Relaxed point defects in Th3Ba2Na3F18 (Cm)

Each is one defect in a periodic cell, named by the atoms that it adds and removes. Nearby atoms may have rearranged, and its site needn't be the most stable one. Unless it was free, the lattice is the bulk crystal's, which may come from another functional.

One Th vacancy (Ba8F72Na12Th11), relaxed in r2SCAN+rVV10:
103
Lattice="4.0558 5.8586 8.3424 -4.0558 5.8586 -8.3424 -16.2934 -11.7172 -0.1572" pbc="T T T"
F -14.015 -1.54 -8.181
F -5.477 3.506 -6.956
F -8.09 1.286 -6.286
F -16.221 -4.474 -6.242
Th -9.941 0.015 -6.124
Th -18.075 -5.879 -6.034
F -12.292 0.282 -5.42
F -3.915 5.796 -5.079
Ba -11.811 -3.256 -4.613
F -14.209 -1.262 -4.479
F -6.04 1.339 -4.488
Ba -4.192 2.956 -4.524
Na -7.933 2.627 -4.385
F -17.981 -7.348 -4.349
F -18.068 -4.48 -4.29
Na -16.047 -3.241 -4.262
F -10.006 -1.364 -4.303
F -9.939 1.322 -4.272
F -14.072 -4.319 -4.207
F -6.41 4.237 -3.799
Na -6.189 -0.09 -2.75
Na -14.276 -5.839 -2.477
F -12.209 -1.393 -2.485
Th -13.993 -0.02 -2.464
F -12.276 1.458 -2.472
F -9.662 3.646 -2.498
Na -9.978 -0.047 -2.37
F -3.864 4.531 -2.382
F -9.159 -3.867 -2.338
F -4.143 1.366 -2.269
F -7.858 1.494 -2.338
Th -5.739 5.77 -2.296
F -16.226 -7.305 -2.173
F -16.275 -4.454 -2.241
F -11.839 -4.254 -2.24
F -4.005 7.267 -2.209
F -8.048 -1.366 -2.129
Na -1.955 5.821 -2.129
F -7.939 5.17 -1.587
F -14.763 -1.995 -1.482
F -1.531 9.65 -1.365
F -1.453 1.836 -1.348
F -6.009 3.613 -1.083
F -10.073 1.533 -0.727
F -10.171 -1.578 -0.533
Th -8.132 2.726 -0.534
F -14.32 -4.513 -0.323
Th -8.154 -2.588 -0.255
F -6.204 -1.461 -0.15
F -3.155 -0.124 -0.193
F -2.057 4.367 -0.151
F -14.343 -7.333 -0.093
Ba -12.405 -2.788 -0.06
F -13.381 -0.013 -0.145
Ba -12.312 2.791 -0.075
Th -0.084 3.295 -0.064
F -1.938 7.086 -0.109
Th -0.047 8.305 -0.09
F -11.542 -5.367 -0.047
F -9.028 -4.971 0.03
F -5.295 5.98 -0.018
F -6.511 1.313 0.085
Ba -3.951 -2.707 0.21
Ba -3.979 2.41 0.303
F -14.856 -2.011 1.24
F -14.906 -9.77 1.295
F -7.301 4.167 1.317
F -6.911 -3.825 1.414
F -1.433 2.169 1.397
F -8.797 1.889 1.489
F -9.835 -3.342 1.623
F -8.192 -1.161 1.581
Na -6.092 -0.106 1.842
F -0.021 4.511 1.846
F 0.171 7.117 1.801
Na -14.252 -5.949 1.937
F -12.048 -7.173 1.985
Th -10.413 -5.587 1.982
F -4.18 4.428 1.97
F -12.102 -1.284 2.061
Na -2.078 5.748 2.146
F -12.281 -4.363 2.214
Na -10.127 0.056 2.387
F -5.142 -1.979 2.52
F -5.355 1.928 2.566
Ba -7.719 -2.59 3.827
Ba -0.213 2.759 3.822
F -2.165 4.278 3.896
Na -11.857 -2.554 4.02
F -10.377 -4.438 4.08
F -9.942 -1.419 4.105
Na -3.998 3.064 4.121
F 1.95 4.387 4.129
F 1.858 7.092 4.129
F -6.73 -0.023 4.182
F -2.376 1.294 4.421
F -12.212 -5.999 5.561
Th 1.692 5.769 5.944
F -0.13 4.392 5.971
F -8.062 -1.298 6.301
Th -6.172 -0.013 6.39
F -10.751 -3.958 6.914
F -2.539 1.948 7.021
